Relaxed structures: amorphous SiO2/HfO2 with an oxide layer of 75% Ta and 25% W

Each slab has the added oxide between SiO2 below and HfO2 above. Learned potentials melted, quenched and relaxed it. DFT then relaxed only its middle, for up to 12 steps.

A slab (Hf24O117Si24Ta6W2), relaxed in r2SCAN:
173
Lattice="10.5 0 0 0 10.5 0 0 0 30" pbc="T T F"
O 6.755 5.609 5.333
O 3.919 6.022 5.323
O 9.316 6.219 5.34
O 10.026 8.776 5.339
O 8.464 3.611 5.507
O 1.366 6.71 5.506
O 8.96 0.891 5.722
Si 8.218 5.173 5.906
Si 10.4 7.28 5.907
O 2.693 2.35 6.02
Si 5.292 5.45 6.006
O 5.055 3.831 6.074
O 0.951 0.298 6.187
Si 9.948 10.167 6.19
Si 8.991 2.382 6.426
Si 2.692 6.386 6.357
O 4.995 1.237 6.714
Si 4.161 2.634 6.692
O 0.071 2.704 6.699
Si 1.38 1.749 6.785
O 3.12 7.67 7.251
O 5.299 9.043 7.326
O 5.401 6.365 7.373
O 2.547 5.173 7.45
O 8.339 5.241 7.525
O 10.437 7.407 7.538
O 9.418 9.768 7.688
Si 5.199 0.071 7.84
O 8.08 2.36 7.78
Si 4.609 7.704 7.908
O 3.86 3.095 8.214
O 1.715 1.569 8.349
O 6.625 0.3 8.548
Si 9.597 8.398 8.538
O 3.906 0.121 8.819
Si 3.162 4.442 8.778
O 8.208 7.57 8.807
Si 7.426 1.611 9.014
Si 8.342 5.941 8.966
Si 2.799 1.098 9.533
O 4.399 7.784 9.509
O 6.455 2.75 9.621
O 1.757 4.237 9.638
O 9.88 5.666 9.623
O 4.152 5.275 9.701
O 7.192 5.307 9.928
O 10.178 8.705 9.994
O 8.524 1.223 10.119
Si 0.857 5.442 10.302
O 1.973 6.691 10.258
Si 3.603 6.663 10.37
O 1.844 0.28 10.554
O 3.598 2.122 10.59
Si 6.834 3.911 10.699
Si 8.891 1.989 11.508
O 8.223 3.473 11.451
Si 9.542 8.907 11.473
O 8 9.403 11.479
O 0 1.963 11.579
O 5.52 3.807 11.659
Si 0.955 0.662 11.844
Si 4.591 2.454 11.857
O 0.605 5.187 11.874
O 4.191 6.691 11.875
O 5.621 1.213 12.122
O 5.435 9.1 12.071
O 0.036 9.909 12.249
O 9.615 7.504 12.316
O 7.115 6.346 12.664
O 8.222 1.202 12.756
Ta 6.843 10.37 12.758
Ta 5.632 7.434 12.884
O 1.877 0.983 13.116
O 3.712 2.763 13.202
Si 0.784 5.005 13.453
O 1.183 3.483 13.688
O 7.341 8.548 13.84
Si 2.302 2.332 13.902
Ta 8.563 7.103 13.857
O 2 5.947 14.054
O 9.916 5.435 14.266
O 4.715 7.304 14.548
O 6.338 0.091 14.59
O 7.732 5.956 15.165
O 9.597 8.188 15.206
Ta 3.395 6.177 15.287
O 2.277 2.061 15.48
O 4.273 4.641 15.684
O 9.768 0.874 15.94
W 8.841 4.717 16.147
O 5.546 1.943 16.308
W 5.928 0.235 16.41
O 10.266 3.599 16.393
O 4.345 9.879 16.406
Ta 9.842 9.57 16.451
O 7.481 3.685 16.551
Hf 0.826 1.747 16.832
O 2.731 6.933 16.797
O 1.195 9.971 16.765
O 7.732 9.953 16.815
Hf 5.363 3.862 17.28
O 8.88 5.752 17.584
O 2.481 1.3 18.069
Hf 3.006 9.759 18.057
O 5.944 0.166 18.308
O 9.613 9.018 18.271
O 3.935 4.875 18.401
O 6.423 5.018 18.566
O 1.241 5.126 18.738
O 4.225 8.247 18.714
O 0.088 1.565 18.796
O 5.16 2.662 18.767
Hf 2.713 6.483 18.914
O 1.715 8.41 18.912
O 7.019 7.883 19.02
Hf 7.76 9.78 18.982
Ta 7.842 5.953 19.422
O 7.79 1.289 19.672
O 3.769 0.21 19.884
O 8.777 4.394 19.945
Hf 2.252 1.586 20.038
O 9.459 6.856 20.02
Hf 5.64 1.33 20.175
Hf 0.186 8.498 20.206
Hf 4.856 4.409 20.302
Hf 0.165 4.971 20.325
Hf 5.365 8.007 20.29
Hf 9.625 1.34 20.486
O 4.052 6.37 20.484
O 9.149 9.872 20.554
O 3.544 2.964 20.701
O 6.329 9.855 20.746
O 0.798 2.989 20.836
O 1.315 6.674 20.834
O 1.153 10.393 20.783
O 6.326 3.116 20.938
O 6.593 6.331 20.869
O 5.199 1.315 22.484
O 10.449 1.32 22.481
O 5.203 4.816 22.484
O 10.452 4.821 22.483
O 5.205 8.321 22.487
O 10.456 8.313 22.485
O 2.474 1.315 22.677
O 7.723 1.316 22.681
O 2.478 4.816 22.679
O 7.727 4.817 22.678
O 2.482 8.315 22.678
O 7.73 8.314 22.68
Hf 1.36 3.066 22.965
Hf 6.609 3.067 22.968
Hf 1.362 6.566 22.968
Hf 6.613 6.565 22.968
Hf 1.362 10.064 22.964
Hf 6.61 10.064 22.969
Hf 3.945 1.314 24.066
Hf 9.194 1.316 24.066
Hf 3.945 4.813 24.068
Hf 9.197 4.816 24.067
Hf 3.948 8.314 24.069
Hf 9.199 8.315 24.068
O 5.236 3.065 24.436
O 10.487 3.068 24.434
O 5.24 6.563 24.437
O 10.49 6.565 24.44
O 5.24 10.066 24.442
O 10.489 10.068 24.432
O 2.796 3.063 24.494
O 8.046 3.067 24.495
O 2.799 6.566 24.498
O 8.05 6.565 24.497
O 2.797 10.063 24.493
O 8.048 10.064 24.494

A slab (Hf24O117Si24Ta6W2), relaxed in r2SCAN:
173
Lattice="10.5 0 0 0 10.5 0 0 0 30" pbc="T T F"
O 10.09 9.16 5.221
O 9.346 1.275 5.305
O 10.116 6.56 5.29
O 9.196 4.045 5.436
O 2.081 8.043 5.53
Si 0.441 7.893 5.802
O 7.469 5.895 5.971
Si 9.2 10.285 5.996
Si 9.087 5.543 6.081
O 4.703 9.292 6.12
O 7.614 9.796 6.093
Si 9.341 2.633 6.225
O 5.853 1.203 6.287
O 4.55 5.86 6.277
Si 3.198 8.731 6.602
Si 6.062 10.117 6.632
O 5.995 3.833 6.748
Si 6.083 5.442 6.744
O 0.166 2.857 7.127
Si 6.465 2.39 7.23
O 8.076 2.392 7.205
O 2.293 9.936 7.196
O 0.282 7.858 7.443
O 10.027 10.475 7.402
O 1.754 5.787 7.545
Si 3.392 6.002 7.478
O 9.614 5.577 7.658
O 3.493 7.612 7.755
Si 1.002 10.329 8.096
O 6.267 6.156 8.187
O 6.15 9.936 8.248
Si 0.398 6.431 8.254
O 3.85 4.76 8.448
O 1.461 1.271 8.677
O 6.029 2.026 8.747
Si 0.568 2.601 8.669
O 1.477 3.794 9.194
Si 6.384 0.586 9.438
O 0.971 9.428 9.42
O 9.866 2.354 9.673
Si 2.967 4.118 9.681
O 0.042 6.408 9.805
Si 6.342 6.574 9.758
O 7.855 7.207 9.995
O 7.826 0.859 10.183
O 5.117 7.519 10.324
O 3.615 2.823 10.411
O 5.383 0.139 10.595
O 6.109 5.228 10.619
Si 8.724 2.104 10.747
Si 9.319 7.027 10.723
O 2.749 5.255 10.797
O 8.028 3.556 10.861
Si 1.098 8.919 10.919
O 2.478 8.047 10.98
O 10.102 8.335 11.233
Si 4.003 7.773 11.522
Si 6.743 4.144 11.614
O 5.803 2.866 11.828
Si 4.213 2.646 11.923
O 9.01 6.193 12.05
O 1.159 10.021 12.097
Si 5.157 10.479 12.19
O 9.316 1.889 12.266
Si 2.949 5.259 12.406
O 4.467 9.041 12.407
O 4.086 1.163 12.555
O 3.93 6.537 12.591
O 3.573 3.818 12.842
O 6.557 0.013 13.02
O 6.968 4.821 13.069
O 1.555 5.383 13.201
Si 0.391 10.054 13.52
O 9.302 9.816 13.571
Ta 8.268 6 13.798
O 9.549 4.32 13.858
Ta 9.87 2.43 14.019
O 7.391 7.717 13.978
O 0.772 1.082 14.054
Ta 7.47 9.537 14.431
O 9.953 6.695 14.685
O 1.307 9.271 14.658
Ta 0.668 5.266 14.913
O 8.641 1.833 15.211
O 0.76 3.271 15.284
O 5.931 9.833 15.547
O 3.418 1.133 15.628
O 7.853 5.555 15.687
O 2.257 5.787 15.771
Ta 1.937 0.052 15.935
O 5.016 5.248 15.931
O 8.522 9.806 16.026
O 0.465 0.865 16.722
O 10.286 5.011 16.758
Hf 4.879 0.448 16.901
W 3.673 5.338 16.959
Ta 8.58 0.933 17.057
O 2.901 3.591 17.094
W 8.718 6.258 17.143
O 6.804 1.235 17.179
O 3.067 9.681 17.185
Hf 0.675 3.107 17.444
O 7.362 7.473 17.491
O 9.952 7.573 17.51
O 3.577 7.027 17.664
O 9.349 2.44 17.94
O 4.588 1.707 18.575
O 8.407 5.232 18.566
O 4.49 4.76 18.718
O 5.16 9.787 18.667
O 1.687 1.812 18.762
O 8.598 10.173 18.763
O 1.458 4.359 18.939
Hf 3.398 8.515 19.113
Hf 6.831 8.626 19.125
Hf 3.249 3.071 19.203
O 1.456 9.382 19.203
Hf 10.127 8.565 19.322
O 5.362 7.478 19.737
O 8.263 7.643 20.082
O 0.069 6.864 20.161
O 2.958 6.884 20.277
Hf 5.073 0.704 20.43
Hf 1.452 0.648 20.458
O 6.774 1.787 20.517
Hf 1.454 5.515 20.53
Hf 4.859 5.721 20.472
Hf 8.504 0.825 20.613
O 10.258 1.694 20.628
Hf 8.609 5.708 20.55
O 3.261 1.739 20.788
O 3.46 9.69 20.844
O 6.726 4.961 20.897
O 6.744 9.762 20.893
O 3.271 4.39 20.974
O 10.122 9.713 21.005
O 10.158 4.528 21.053
O 1.481 0.429 22.631
O 4.993 0.424 22.636
O 8.493 0.428 22.633
O 1.476 5.677 22.628
O 4.992 5.673 22.63
O 8.48 5.679 22.631
O 4.984 3.147 22.82
O 1.482 3.153 22.822
O 8.482 3.152 22.824
O 1.487 8.403 22.818
O 4.989 8.4 22.823
O 8.488 8.402 22.828
Hf 3.233 4.267 23.109
Hf 6.733 4.271 23.114
Hf 10.231 4.271 23.112
Hf 3.238 9.519 23.115
Hf 6.74 9.519 23.117
Hf 10.237 9.523 23.115
Hf 1.482 1.686 24.213
Hf 4.986 1.686 24.215
Hf 8.485 1.686 24.214
Hf 1.484 6.937 24.208
Hf 4.987 6.933 24.212
Hf 8.486 6.933 24.216
O 3.235 0.394 24.582
O 6.741 0.395 24.586
O 10.238 0.395 24.589
O 3.234 2.835 24.64
O 6.731 2.837 24.643
O 10.232 2.837 24.641
O 3.234 5.644 24.574
O 6.735 5.644 24.587
O 10.231 5.645 24.584
O 3.235 8.084 24.64
O 6.735 8.085 24.645
O 10.24 8.086 24.641

A slab (Hf24O117Si24Ta6W2), relaxed in r2SCAN:
173
Lattice="10.5 0 0 0 10.5 0 0 0 30" pbc="T T F"
O 8.869 8.301 5.231
O 10.175 5.834 5.352
O 0.759 0.532 5.488
O 0.396 3.266 5.534
O 6.502 7.397 5.478
O 6.655 10.052 5.481
O 6.299 2.237 5.617
O 8.28 4 5.632
O 0.887 8.255 5.793
Si 10.03 7.358 5.919
Si 7.415 8.677 5.875
Si 9.808 4.388 6.026
O 5.803 4.938 6.03
Si 6.811 3.659 6.224
Si 0.844 1.93 6.339
Si 6.358 0.833 6.462
Si 0.954 9.727 6.474
Si 6.037 6.415 6.673
O 2.39 1.992 6.902
O 2.43 9.941 7.142
O 4.859 0.7 7.178
O 4.779 7.23 7.315
O 7.738 0.859 7.361
O 10.222 1.77 7.538
O 9.678 7.114 7.482
O 7.6 8.695 7.517
O 10.159 9.803 7.496
Si 3.263 0.778 7.612
O 9.866 4.404 7.641
O 6.827 3.411 7.82
O 7.197 6.24 7.832
Si 9.21 0.554 8.008
Si 8.287 7.394 8.25
O 2.878 5.903 8.382
O 4.265 3.652 8.639
Si 3.914 7.117 8.658
Si 5.82 3.375 9.05
O 1.575 3.829 8.984
Si 10.47 4.029 9.072
O 3.127 0.929 9.226
Si 3 4.511 9.188
O 3.022 8.342 9.237
O 8.944 0.314 9.582
O 5.962 1.929 9.74
O 8.619 7.581 9.807
O 10.057 2.708 9.924
O 4.878 6.714 9.91
O 6.359 4.469 10.091
O 9.931 5.203 10.058
O 0.737 8.048 10.555
Si 2.317 8.366 10.716
Si 2.921 0.847 10.836
O 3.305 4.824 10.758
Si 9.688 7.874 11.019
Si 8.691 0.225 11.185
Si 5.892 1.58 11.321
O 1.747 1.891 11.326
Si 4.178 6.111 11.274
O 2.442 9.868 11.29
Si 0.192 2.408 11.398
O 7.129 0.542 11.578
O 4.369 1.063 11.564
Si 9.555 5.079 11.645
Si 6.488 4.448 11.695
O 3.12 7.301 11.696
O 9.097 9.234 11.675
O 9.702 1.251 11.967
O 8.025 4.737 12.057
O 9.715 6.64 12.101
O 6.112 2.945 12.198
O 0.014 3.85 12.193
O 5.425 5.594 12.222
O 3.028 4.929 13.503
O 3.926 2.416 14.302
O 9.671 9.101 14.489
O 4.256 7.143 14.627
O 7.106 7.441 14.593
O 1.619 8.471 14.619
O 4.26 9.734 14.603
O 1.168 1.244 14.913
W 3.236 3.988 14.897
O 9.303 3.375 15.273
W 3.252 8.465 15.387
O 6.93 4.875 15.47
O 1.559 3.884 15.587
Ta 5.803 6.355 15.599
Ta 8.597 8.011 15.565
Ta 0.561 9.992 15.576
Hf 4.029 1.001 15.737
O 4.333 4.952 15.944
O 5.906 0.8 16.03
O 9.528 0.789 16.053
Ta 0.234 2.521 16.074
O 9.191 6.35 16.159
O 2.473 10.109 16.318
Ta 8.437 4.56 16.666
O 7.68 9.137 16.721
Hf 7.661 0.811 16.88
O 3.488 2.437 16.985
O 10.458 8.889 16.999
O 3.442 7.849 17.102
O 7.626 2.743 17.239
O 6.135 7.177 17.151
O 10.149 3.939 17.55
O 0.754 1.728 17.797
O 7.783 4.981 18.321
O 8.109 0.086 18.698
O 5.213 9.74 18.73
O 5.184 4.452 18.817
Hf 7.052 8.576 18.807
O 5.518 1.891 18.907
Hf 3.779 2.999 18.855
O 1.955 3.974 18.924
Hf 0.06 8.304 19.027
O 1.985 9.277 18.999
O 8.727 7.706 19.096
Hf 3.798 8.305 19.125
Ta 0.217 3.012 19.21
Hf 6.989 3.292 19.261
O 0.873 6.635 19.384
O 8.888 2.581 19.548
O 5.738 7.364 19.718
O 3.353 1.435 20.121
O 3.406 6.688 20.235
Hf 5.365 0.46 20.402
O 0.335 1.414 20.366
Hf 1.875 0.123 20.473
Hf 8.698 0.714 20.54
Hf 1.874 5.343 20.457
Hf 5.235 5.588 20.48
O 0.257 4.114 20.843
O 0.008 9.429 20.77
O 7.071 9.585 20.759
O 6.99 1.667 20.856
O 3.63 4.199 20.898
O 6.842 4.402 20.913
O 3.681 9.494 20.907
O 1.81 0.166 22.545
O 5.314 0.161 22.544
O 8.818 0.165 22.549
O 1.814 5.417 22.557
O 5.316 5.412 22.554
O 8.821 5.414 22.553
O 5.313 2.885 22.743
O 8.819 2.888 22.748
O 1.818 8.136 22.745
O 5.319 8.134 22.739
O 8.822 8.137 22.742
O 1.817 2.889 22.753
Hf 0.068 4.006 23.041
Hf 3.567 4.003 23.04
Hf 7.066 4.003 23.034
Hf 0.069 9.256 23.031
Hf 3.568 9.252 23.025
Hf 7.07 9.252 23.028
Hf 1.815 1.414 24.135
Hf 5.314 1.414 24.13
Hf 8.816 1.417 24.135
Hf 1.819 6.67 24.14
Hf 5.32 6.668 24.135
Hf 8.821 6.668 24.135
O 0.066 0.123 24.506
O 3.564 0.121 24.496
O 7.065 0.121 24.501
O 0.068 5.376 24.515
O 3.568 5.375 24.511
O 7.071 5.372 24.506
O 0.065 2.565 24.567
O 3.568 2.562 24.568
O 7.063 2.563 24.558
O 0.069 7.819 24.563
O 3.571 7.817 24.558
O 7.069 7.815 24.556

A slab (Hf24O117Si24Ta6W2), relaxed in r2SCAN:
173
Lattice="10.5 0 0 0 10.5 0 0 0 30" pbc="T T F"
O 4.819 0.511 5.292
O 5.513 8.206 5.444
O 2.461 5.691 5.456
O 10.147 10.12 5.532
O 2.208 0.648 5.62
O 3.628 3.132 5.646
O 5.112 5.533 5.633
O 7.657 6.452 5.597
O 1.726 8.403 5.559
O 7.354 10.024 5.56
O 10.402 6.494 5.826
Si 5.764 9.775 5.888
Si 3.611 1.467 5.969
Si 6.106 6.777 6.036
Si 1.202 9.896 6.039
Si 3.704 4.766 6.059
Si 1.471 6.856 6.094
Si 8.765 9.824 6.377
Si 8.962 6.721 6.568
O 8.879 8.307 6.973
O 5.441 9.821 7.495
O 8.666 0.412 7.567
O 3.866 1.414 7.569
O 6.324 6.992 7.641
O 1.096 9.805 7.643
O 8.414 3.063 7.714
O 3.632 4.993 7.679
O 1.766 6.825 7.703
O 8.94 5.704 7.848
Si 5.03 0.634 8.386
O 6.371 1.542 8.436
Si 7.987 1.631 8.363
Si 3.048 6.274 8.524
O 1.027 1.606 8.56
Si 8.961 4.293 8.644
O 4.09 7.516 8.722
Si 1.147 0.061 9.035
O 0.04 3.918 9.005
Si 5.622 7.19 9.051
O 5.695 5.681 9.585
Si 1.025 2.768 9.681
O 4.83 0.467 9.917
O 2.567 3.26 9.867
O 7.889 4.297 9.895
O 8.309 1.572 9.991
O 2.513 5.99 10.045
O 10.452 10.16 10.049
O 2.445 10.328 10.008
O 6.185 8.302 10.068
Si 6.417 4.619 10.528
O 5.21 3.503 10.747
Si 3.663 0.258 10.983
O 0.663 1.957 11.085
Si 3.619 3.243 11.119
Si 0.18 0.4 11.502
Si 7.903 1.079 11.485
Si 5.94 9.049 11.498
O 6.947 10.288 11.528
Si 2.913 6.051 11.624
O 3.509 1.706 11.741
O 4.41 6.663 11.705
O 4.402 9.567 11.823
O 6.754 5.395 11.916
O 3.076 4.461 12.086
O 9.269 0.649 12.218
O 1.061 9.905 12.433
O 7.204 2.197 12.498
Si 5.74 6.463 12.591
O 2.018 7.045 12.553
O 6.337 7.976 12.676
Ta 1.13 8.353 13.752
Si 6.849 1.805 14.043
O 5.311 5.781 13.972
O 10.373 6.746 13.955
O 5.393 1.024 14.057
O 2.959 9.637 14.053
O 9.915 9.192 14.275
O 7.891 0.678 14.502
W 4.183 10.464 15.005
O 6.908 3.025 15.16
O 7.619 5.816 15.329
Ta 9.444 6.214 15.473
O 1.591 8.145 15.549
Ta 9.058 10.181 15.601
Ta 5.695 5.052 15.656
O 4.163 3.766 15.761
O 3.359 1.095 15.997
O 4.859 9.215 16.09
O 1.307 2.472 16.401
O 10.305 4.903 16.398
O 4.782 6.309 16.541
O 7.863 9.113 16.5
O 0.271 10.26 16.562
O 9.032 1.408 16.729
O 9.746 7.575 16.73
W 2.842 3.236 16.964
O 6.34 1.255 17.241
Ta 7.551 2.632 17.16
O 6.598 4.429 17.352
Hf 1.071 8.573 17.547
O 2.374 4.857 17.588
Hf 4.747 8.005 17.806
Hf 0.342 1.331 17.996
O 6.592 7.172 18.027
O 3.783 2.397 18.216
O 9.247 3.281 18.242
O 2.82 7.754 18.16
Ta 8.238 8.06 18.194
Hf 0.295 4.706 18.45
O 1.771 10.322 18.569
O 8.895 6.245 18.708
O 9.925 9.002 18.732
O 1.415 2.932 18.843
O 4.748 9.676 18.981
O 7.551 9.84 18.964
O 7.028 2.699 19.064
O 0.878 6.526 19.237
Hf 6.128 0.777 19.284
Hf 6.18 5.253 19.269
O 4.751 6.746 19.539
O 9.829 1.191 19.775
O 4.714 4.179 19.833
Hf 2.83 6.535 20.074
Hf 3.112 10.176 20.198
Hf 3.18 2.933 20.257
Hf 8.671 2.956 20.307
O 4.541 1.247 20.428
O 10.023 4.5 20.388
O 7.972 7.936 20.354
Hf 9.073 9.857 20.452
Hf 9.607 6.633 20.626
O 2.051 1.248 20.845
O 2.246 4.718 20.794
O 7.385 4.711 20.763
O 2.47 8.323 20.811
O 7.485 1.096 20.867
O 10.3 8.377 21.158
O 3.346 2.965 22.438
O 3.342 6.464 22.437
O 3.348 9.978 22.439
O 8.599 2.966 22.456
O 8.594 6.469 22.455
O 8.603 9.975 22.456
O 0.817 2.965 22.642
O 6.073 2.967 22.648
O 0.814 6.464 22.638
O 6.068 6.469 22.641
O 0.82 9.967 22.643
O 6.074 9.97 22.647
Hf 1.934 1.217 22.924
Hf 7.188 1.218 22.941
Hf 1.93 4.715 22.921
Hf 7.184 4.718 22.938
Hf 1.929 8.216 22.92
Hf 7.183 8.218 22.938
Hf 4.593 2.967 24.028
Hf 9.851 2.963 24.038
Hf 4.592 6.467 24.026
Hf 9.848 6.463 24.037
Hf 4.596 9.97 24.026
Hf 9.853 9.965 24.038
O 3.303 1.222 24.399
O 8.557 1.218 24.417
O 3.299 4.718 24.395
O 8.553 4.716 24.412
O 3.3 8.219 24.389
O 8.554 8.218 24.412
O 0.5 1.214 24.459
O 5.743 1.217 24.46
O 0.496 4.714 24.456
O 5.739 4.72 24.456
O 0.496 8.212 24.454
O 5.739 8.218 24.457

A slab (Hf24O117Si24Ta6W2), relaxed in r2SCAN:
173
Lattice="10.5 0 0 0 10.5 0 0 0 30" pbc="T T F"
O 3.032 5.545 5.241
O 3.666 2.724 5.318
O 1.016 7.548 5.276
O 8.821 7.913 5.542
O 10.329 9.98 5.466
O 4.324 0.111 5.702
O 6.169 8.656 5.666
O 1.853 0.997 5.849
O 6.963 6.157 5.906
Si 2.386 6.914 5.923
O 3.54 8.05 5.904
Si 10.304 8.427 5.944
O 9.912 2.078 5.962
Si 3.625 4.202 6.007
Si 3.38 1.358 6.169
Si 7.364 7.682 6.209
Si 4.714 9.126 6.247
Si 0.332 0.782 6.285
O 7.902 3.769 6.394
O 5.187 4.408 6.375
O 10.488 4.592 6.686
Si 9.413 3.357 6.83
Si 6.7 4.818 6.752
O 2.556 3.998 7.231
O 1.871 6.428 7.407
Si 1.29 4.928 7.642
O 10.494 8.426 7.575
O 3.558 1.579 7.776
O 7.48 7.823 7.809
O 4.841 9.188 7.848
O 0.295 0.471 7.888
O 9.469 2.91 8.39
O 6.757 5.049 8.363
Si 10.331 9.633 8.664
O 4.723 3.605 8.99
Si 4.047 2.15 9.187
O 0.89 4.489 9.158
Si 7.709 8.425 9.277
O 8.876 9.542 9.285
Si 5.114 9.826 9.311
O 5.02 0.909 9.635
Si 5.647 4.805 9.568
Si 10.059 3.688 9.684
O 4.68 6.138 9.815
O 6.54 9.354 9.829
O 0.868 9.271 9.863
O 7.806 7.132 10.222
O 4.093 8.937 10.153
O 2.869 2.332 10.28
O 9.138 4.857 10.306
O 10.214 2.456 10.747
Si 4.122 7.409 10.719
O 6.339 4.199 10.922
O 2.525 7.531 11.095
Si 8.681 6.16 11.16
Si 1.722 9.015 11.215
O 2.286 0.051 11.528
O 9.879 7.065 11.67
Ta 2.299 1.871 12.031
O 5.158 7.4 11.972
Si 9.601 1.987 12.23
O 2.234 3.969 12.327
Si 7.158 4.129 12.354
O 7.829 5.611 12.433
O 8.397 3.071 12.481
O 8.947 0.561 12.621
O 0.943 8.813 12.612
O 0.593 1.938 12.954
O 3.804 1.636 13.133
Si 10.415 7.665 13.09
O 4.196 9.551 13.416
O 6.12 3.824 13.56
O 3.297 6.669 13.641
O 6.322 0.564 13.708
Ta 2.197 5.128 13.739
O 0.694 6.371 13.709
Ta 4.809 7.816 13.807
Si 4.732 0.522 13.937
O 9.275 8.448 13.93
Hf 8.043 10.046 14.089
O 6.608 8.431 14.495
O 3.702 4.314 14.676
Si 5.307 4.408 14.848
O 5.705 6.029 14.774
O 1.04 4.142 15.035
O 4.366 0.624 15.517
O 4.367 8.064 15.759
O 8.555 0.524 15.874
O 5.747 3.736 16.261
Ta 6.398 7.183 16.261
O 8.157 6.674 16.395
O 0.327 6.391 16.512
W 0.592 4.627 16.704
Hf 4.258 9.729 16.871
O 9.702 3.587 17.102
O 9.242 9.011 17.306
O 6.159 8.807 17.352
O 2.103 4.232 17.543
O 5.688 6.028 17.488
O 2.472 9.517 17.548
W 8.885 0.258 17.669
Hf 9.448 7.152 17.886
Hf 5.686 4.135 18.214
O 10.461 0.522 18.444
O 8.167 1.862 18.52
O 4.388 2.576 18.834
O 10.36 5.363 18.813
O 4.829 10.345 18.823
O 7.616 7.35 19.002
O 7.662 10.051 18.99
O 7.542 4.666 19.052
O 4.087 5.043 19.111
O 0.537 7.815 19.079
O 4.285 7.931 19.238
Hf 9.324 3.519 19.262
Hf 2.293 8.702 19.332
O 0.733 2.799 19.369
Hf 2.643 3.521 19.444
Ta 6.099 8.75 19.391
Hf 4.537 1.138 20.392
Hf 7.815 0.902 20.605
Hf 0.604 1.063 20.585
Ta 7.632 6.052 20.578
Hf 0.486 6.308 20.599
Hf 4.217 6.301 20.616
O 2.663 1.935 20.697
O 6.194 2.08 20.696
O 9.33 2.193 20.818
O 2.37 7.215 20.763
O 6.072 7.387 20.835
O 2.113 10.017 20.765
O 9.209 7.158 20.907
O 9.276 4.741 20.997
O 2.293 4.761 20.983
O 6.013 9.969 20.962
O 9.522 10.209 21.044
O 5.961 4.973 21.051
O 0.658 0.702 22.66
O 4.166 0.704 22.655
O 7.668 0.698 22.664
O 0.655 5.949 22.66
O 4.164 5.949 22.656
O 7.66 5.948 22.66
O 0.659 3.424 22.849
O 4.162 3.427 22.849
O 7.659 3.42 22.849
O 4.167 8.679 22.84
O 0.663 8.677 22.852
O 7.669 8.674 22.851
Hf 2.409 4.545 23.142
Hf 5.913 4.545 23.143
Hf 9.408 4.543 23.142
Hf 2.416 9.796 23.138
Hf 5.92 9.796 23.138
Hf 9.416 9.797 23.149
Hf 0.661 1.96 24.241
Hf 4.163 1.961 24.238
Hf 7.661 1.96 24.244
Hf 0.66 7.21 24.241
Hf 4.163 7.213 24.233
Hf 7.662 7.208 24.242
O 2.417 0.672 24.606
O 5.913 0.673 24.608
O 9.416 0.671 24.621
O 2.411 5.924 24.606
O 5.913 5.923 24.612
O 9.41 5.92 24.612
O 2.41 3.113 24.669
O 5.911 3.114 24.673
O 9.41 3.112 24.669
O 2.416 8.363 24.663
O 5.911 8.364 24.664
O 9.413 8.361 24.677
